Relaxed surfaces of Rb3Au3Zn4 (P-3m1)

Miller indices refer to the conventional cell with roughly a = 4.5 Å, c = 17.1 Å. A slab's termination, or an adsorbate's site, needn't be the most stable one. Unless it was free, the lattice is the bulk crystal's, which may come from another functional.

A (0001) slab (3 Au, 3 Rb and 4 Zn atoms), relaxed in r2SCAN with the first 2 atoms held:
10
Lattice="4.4994 0 0 -2.2497 3.8966 0 0 0 30.0614" pbc="T T F"
Rb 0 2.598 14.325
Au 0 0 16.542
Rb 0 0 8.089
Zn 0 2.598 10.979
Zn 2.25 1.299 11.232
Au 0 0 11.359
Rb 2.25 1.299 18.768
Au 0 0 21.749
Zn 0 2.598 21.777
Zn 2.25 1.299 22.077

A (10-13) slab (24 Au, 24 Rb and 32 Zn atoms), relaxed in r2SCAN with the first 30 atoms held:
80
Lattice="8.9988 0 0 2.2497 20.7839 0 0 0 28.7874" pbc="T T F"
Au 2.25 13.618 12.501
Au 6.749 13.618 12.501
Rb 2.25 4.54 12.609
Rb 6.749 4.54 12.609
Au 4.499 7.105 12.783
Au 8.999 7.105 12.783
Rb 2.25 9.669 12.956
Rb 6.749 9.669 12.956
Au 2.25 0.591 13.065
Au 6.749 0.591 13.065
Zn 4.499 12.955 13.621
Zn 8.999 12.955 13.621
Zn 2.25 20.362 13.946
Zn 6.749 20.362 13.946
Rb 2.25 16.401 14.394
Rb 6.749 16.401 14.394
Zn 2.25 12.44 14.841
Zn 6.749 12.44 14.841
Zn 4.499 19.846 15.166
Zn 8.999 19.846 15.166
Au 4.499 11.427 15.723
Au 8.999 11.427 15.723
Rb 4.499 2.349 15.831
Rb 8.999 2.349 15.831
Au 2.25 4.913 16.005
Au 6.749 4.913 16.005
Rb 4.499 7.477 16.178
Rb 8.999 7.477 16.178
Au 2.25 19.183 16.286
Au 6.749 19.183 16.286
Rb 8.998 0.702 7.676
Zn 6.749 16.365 8.299
Zn 2.25 16.67 8.433
Zn 2.254 3.765 9.143
Zn 6.744 3.766 9.144
Rb 4.498 6.89 9.323
Rb 9 6.888 9.328
Au 4.494 15.828 9.316
Au 9.004 15.829 9.316
Rb 4.504 12.109 9.415
Rb 8.994 12.11 9.414
Au 2.248 9.495 9.481
Au 6.75 9.491 9.481
Au 4.499 2.985 9.999
Au 8.999 3.019 10.016
Zn 2.25 15.186 10.508
Zn 6.749 15.321 10.619
Zn 2.253 1.711 10.729
Zn 6.746 1.711 10.729
Rb 4.563 18.756 10.864
Rb 8.935 18.756 10.864
Zn 4.494 14.691 11.672
Zn 9.004 14.691 11.672
Zn 8.999 1.167 11.848
Zn 4.499 1.297 11.959
Zn 2.25 10.72 16.828
Zn 6.749 10.85 16.939
Zn 4.505 18.11 17.115
Zn 8.994 18.11 17.115
Rb 4.436 14.045 17.923
Rb 9.062 14.045 17.923
Zn 4.496 10.306 18.059
Zn 9.002 10.306 18.059
Zn 2.25 17.481 18.168
Zn 6.749 17.615 18.279
Au 2.25 9.033 18.789
Au 6.749 8.999 18.772
Au 4.501 2.522 19.306
Au 8.998 2.526 19.306
Rb 4.495 20.693 19.372
Rb 9.004 20.691 19.373
Rb 2.251 5.128 19.465
Rb 6.748 5.129 19.46
Au 4.504 16.973 19.471
Au 8.994 16.973 19.471
Zn 4.495 8.252 19.644
Zn 9.003 8.252 19.644
Zn 6.749 16.131 20.355
Zn 2.25 16.437 20.489
Rb 6.749 11.315 21.111

A (11-26) slab (18 Au, 18 Rb and 24 Zn atoms), relaxed in r2SCAN with the first 20 atoms held:
60
Lattice="7.7932 0 0 0 21.8523 0 0 0 25.5443" pbc="T T F"
Rb 1.299 4.332 11.488
Au 0 8.089 11.578
Zn 2.598 8.153 11.629
Zn 5.195 8.357 11.789
Au 0 1.199 11.888
Rb 3.897 12.125 11.888
Zn 2.598 15.892 11.986
Zn 5.195 16.097 12.147
Au 0 16.161 12.197
Rb 6.494 19.917 12.287
Rb 5.195 2.943 13.258
Au 3.897 6.699 13.347
Zn 6.494 6.763 13.398
Zn 1.299 6.968 13.558
Rb 0 10.735 13.657
Au 3.897 21.661 13.657
Zn 6.494 14.503 13.755
Zn 1.299 14.707 13.916
Au 3.897 14.771 13.966
Rb 2.598 18.527 14.056
Rb 1.173 7.646 7.605
Rb 3.943 14.951 7.726
Au 0.241 4.405 8.24
Au 0.014 11.006 8.253
Zn 2.605 11.208 8.266
Zn 5.203 11.191 8.266
Rb 6.759 1.072 8.529
Zn 2.577 18.881 8.65
Zn 5.187 19.147 8.87
Au 7.79 19.187 9.002
Rb 5.242 5.878 9.494
Au 3.885 9.507 9.833
Zn 6.474 9.563 9.92
Rb 0.036 13.771 9.918
Au 4.108 2.775 10.02
Zn 1.324 9.841 10.172
Zn 6.487 17.2 10.165
Au 3.907 17.305 10.25
Zn 1.309 17.422 10.378
Rb 2.694 21.643 10.49
Rb 1.203 1.217 15.055
Zn 2.587 5.438 15.166
Au 7.782 5.555 15.294
Zn 5.203 5.66 15.38
Zn 2.572 13.019 15.373
Au 7.581 20.085 15.525
Rb 3.86 9.089 15.627
Zn 5.216 13.297 15.624
Au 0.011 13.353 15.712
Rb 6.448 16.982 16.05
Au 3.9 3.673 16.542
Zn 6.503 3.713 16.675
Zn 1.319 3.979 16.895
Rb 4.931 21.788 17.015
Zn 1.292 11.652 17.278
Zn 6.487 11.669 17.279
Au 3.883 11.854 17.291
Au 3.656 18.454 17.304
Rb 7.746 7.909 17.818
Rb 2.723 15.214 17.939
